Relaxed structures: CuZn2AlS4

In CuZn2AlS4, one Al atom in 5 was replaced by Ti, Ge or Pb. All runs used one cell of 40 atoms, in which the atoms and the lattice relaxed.

CuZn2AlS4 (I-42m), relaxed in r2SCAN+rVV10:
{"group": "I-42m", "cell": {"a": 5.322, "c": 10.597}, "sites": [["Al", "2b", 0, 0, 0.5], ["Cu", "2a", 0, 0, 0], ["S", "8i", 0.2468, 0.2468, 0.6214], ["Zn", "4d", 0, 0.5, 0.25]]}

Ti substituting for Al in CuZn2AlS4 (I-42m), 1 in 5, spin-polarized, relaxed in r2SCAN:
{"group": "I-4", "cell": {"a": 11.926, "c": 10.735}, "sites": [["Al", "8g", 0.1005, 0.6985, 0.0004], ["Cu", "2a", 0, 0, 0], ["Cu", "8g", 0.0974, 0.7037, 0.5015], ["S", "8g", 0.0486, 0.3516, 0.8812], ["S", "8g", 0.0504, 0.8491, 0.6306], ["S", "8g", 0.051, 0.8469, 0.1198], ["S", "8g", 0.0519, 0.3497, 0.3771], ["S", "8g", 0.2467, 0.2505, 0.6194], ["Ti", "2b", 0, 0, 0.5], ["Zn", "2c", 0, 0.5, 0.25], ["Zn", "2d", 0, 0.5, 0.75], ["Zn", "8g", 0.1005, 0.202, 0.7542], ["Zn", "8g", 0.1016, 0.2017, 0.2453]]}

Ti substituting for Al in CuZn2AlS4 (I-42m), 1 in 5, spin-polarized, relaxed in PBEsol:
{"group": "I-4", "cell": {"a": 11.836, "c": 10.687}, "sites": [["Al", "8g", 0.1001, 0.6987, 0.0005], ["Cu", "2a", 0, 0, 0], ["Cu", "8g", 0.0975, 0.7038, 0.5012], ["S", "8g", 0.0504, 0.8487, 0.1201], ["S", "8g", 0.0504, 0.3492, 0.3772], ["S", "8g", 0.0504, 0.849, 0.629], ["S", "8g", 0.0506, 0.352, 0.881], ["S", "8g", 0.2474, 0.2493, 0.6195], ["Ti", "2b", 0, 0, 0.5], ["Zn", "2c", 0, 0.5, 0.25], ["Zn", "2d", 0, 0.5, 0.75], ["Zn", "8g", 0.1006, 0.2019, 0.7538], ["Zn", "8g", 0.1016, 0.2016, 0.2457]]}

Ti substituting for Al in CuZn2AlS4 (I-42m), 1 in 5, spin-polarized, relaxed in r2SCAN+rVV10:
{"group": "I-4", "cell": {"a": 11.878, "c": 10.706}, "sites": [["Al", "8g", 0.1005, 0.6984, 0.0004], ["Cu", "2a", 0, 0, 0], ["Cu", "8g", 0.0972, 0.7041, 0.5014], ["S", "8g", 0.049, 0.3518, 0.8813], ["S", "8g", 0.0505, 0.849, 0.6309], ["S", "8g", 0.051, 0.8471, 0.1197], ["S", "8g", 0.0516, 0.3496, 0.3769], ["S", "8g", 0.2467, 0.2502, 0.6194], ["Ti", "2b", 0, 0, 0.5], ["Zn", "2c", 0, 0.5, 0.25], ["Zn", "2d", 0, 0.5, 0.75], ["Zn", "8g", 0.1006, 0.202, 0.7544], ["Zn", "8g", 0.1016, 0.2018, 0.2451]]}

Ge substituting for Al in CuZn2AlS4 (I-42m), 1 in 5, spin-polarized, relaxed in r2SCAN:
{"group": "I-4", "cell": {"a": 11.98, "c": 10.681}, "sites": [["Al", "8g", 0.1016, 0.6996, 0.0007], ["Cu", "2a", 0, 0, 0], ["Cu", "8g", 0.0985, 0.6988, 0.501], ["Ge", "2b", 0, 0, 0.5], ["S", "8g", 0.046, 0.3504, 0.8805], ["S", "8g", 0.0512, 0.8476, 0.1206], ["S", "8g", 0.0525, 0.843, 0.6295], ["S", "8g", 0.0525, 0.3502, 0.3771], ["S", "8g", 0.2478, 0.2501, 0.6197], ["Zn", "2c", 0, 0.5, 0.25], ["Zn", "2d", 0, 0.5, 0.75], ["Zn", "8g", 0.1005, 0.2017, 0.753], ["Zn", "8g", 0.1009, 0.2014, 0.2462]]}

Ge substituting for Al in CuZn2AlS4 (I-42m), 1 in 5, spin-polarized, relaxed in PBEsol:
{"group": "I-4", "cell": {"a": 11.898, "c": 10.637}, "sites": [["Al", "8g", 0.1016, 0.6998, 0.0006], ["Cu", "2a", 0, 0, 0], ["Cu", "8g", 0.0985, 0.6985, 0.5005], ["Ge", "2b", 0, 0, 0.5], ["S", "8g", 0.0476, 0.3509, 0.8804], ["S", "8g", 0.0506, 0.8492, 0.1207], ["S", "8g", 0.051, 0.3497, 0.3771], ["S", "8g", 0.0528, 0.8418, 0.6291], ["S", "8g", 0.2484, 0.2484, 0.6198], ["Zn", "2c", 0, 0.5, 0.25], ["Zn", "2d", 0, 0.5, 0.75], ["Zn", "8g", 0.1005, 0.2016, 0.7529], ["Zn", "8g", 0.101, 0.2013, 0.2464]]}

Ge substituting for Al in CuZn2AlS4 (I-42m), 1 in 5, spin-polarized, relaxed in r2SCAN+rVV10:
{"group": "I-4", "cell": {"a": 11.934, "c": 10.645}, "sites": [["Al", "8g", 0.1016, 0.6996, 0.0006], ["Cu", "2a", 0, 0, 0], ["Cu", "8g", 0.0984, 0.6987, 0.5006], ["Ge", "2b", 0, 0, 0.5], ["S", "8g", 0.0463, 0.3505, 0.8805], ["S", "8g", 0.0511, 0.8479, 0.1206], ["S", "8g", 0.0523, 0.3501, 0.377], ["S", "8g", 0.0525, 0.8428, 0.6295], ["S", "8g", 0.2479, 0.2497, 0.6198], ["Zn", "2c", 0, 0.5, 0.25], ["Zn", "2d", 0, 0.5, 0.75], ["Zn", "8g", 0.1006, 0.2017, 0.753], ["Zn", "8g", 0.1008, 0.2014, 0.2462]]}

Pb substituting for Al in CuZn2AlS4 (I-42m), 1 in 5, spin-polarized, relaxed in r2SCAN:
{"group": "I-4", "cell": {"a": 12.027, "c": 10.776}, "sites": [["Al", "8g", 0.1042, 0.6986, 0.0016], ["Cu", "2a", 0, 0, 0], ["Cu", "8g", 0.0961, 0.6964, 0.5012], ["Pb", "2b", 0, 0, 0.5], ["S", "8g", 0.0433, 0.3525, 0.8838], ["S", "8g", 0.0519, 0.8468, 0.1191], ["S", "8g", 0.0529, 0.3491, 0.3746], ["S", "8g", 0.0575, 0.8295, 0.6437], ["S", "8g", 0.2446, 0.2463, 0.617], ["Zn", "2c", 0, 0.5, 0.25], ["Zn", "2d", 0, 0.5, 0.75], ["Zn", "8g", 0.1009, 0.2043, 0.7582], ["Zn", "8g", 0.1028, 0.204, 0.2397]]}

Pb substituting for Al in CuZn2AlS4 (I-42m), 1 in 5, spin-polarized, relaxed in PBEsol:
{"group": "I-4", "cell": {"a": 11.945, "c": 10.722}, "sites": [["Al", "8g", 0.1042, 0.6989, 0.0013], ["Cu", "2a", 0, 0, 0], ["Cu", "8g", 0.0961, 0.6962, 0.5006], ["Pb", "2b", 0, 0, 0.5], ["S", "8g", 0.0449, 0.3528, 0.8834], ["S", "8g", 0.0512, 0.8486, 0.1191], ["S", "8g", 0.0516, 0.3487, 0.3747], ["S", "8g", 0.0576, 0.8285, 0.643], ["S", "8g", 0.2447, 0.7546, 0.3827], ["Zn", "2c", 0, 0.5, 0.25], ["Zn", "2d", 0, 0.5, 0.75], ["Zn", "8g", 0.1011, 0.204, 0.7579], ["Zn", "8g", 0.1027, 0.2038, 0.2402]]}

Pb substituting for Al in CuZn2AlS4 (I-42m), 1 in 5, spin-polarized, relaxed in r2SCAN+rVV10:
{"group": "I-4", "cell": {"a": 11.978, "c": 10.74}, "sites": [["Al", "8g", 0.1043, 0.6986, 0.0015], ["Cu", "2a", 0, 0, 0], ["Cu", "8g", 0.0959, 0.6965, 0.5008], ["Pb", "2b", 0, 0, 0.5], ["S", "8g", 0.0436, 0.3526, 0.8838], ["S", "8g", 0.0518, 0.8472, 0.1191], ["S", "8g", 0.0526, 0.3489, 0.3744], ["S", "8g", 0.0575, 0.8294, 0.6437], ["S", "8g", 0.2447, 0.2459, 0.617], ["Zn", "2c", 0, 0.5, 0.25], ["Zn", "2d", 0, 0.5, 0.75], ["Zn", "8g", 0.1011, 0.2043, 0.7583], ["Zn", "8g", 0.1027, 0.204, 0.2396]]}
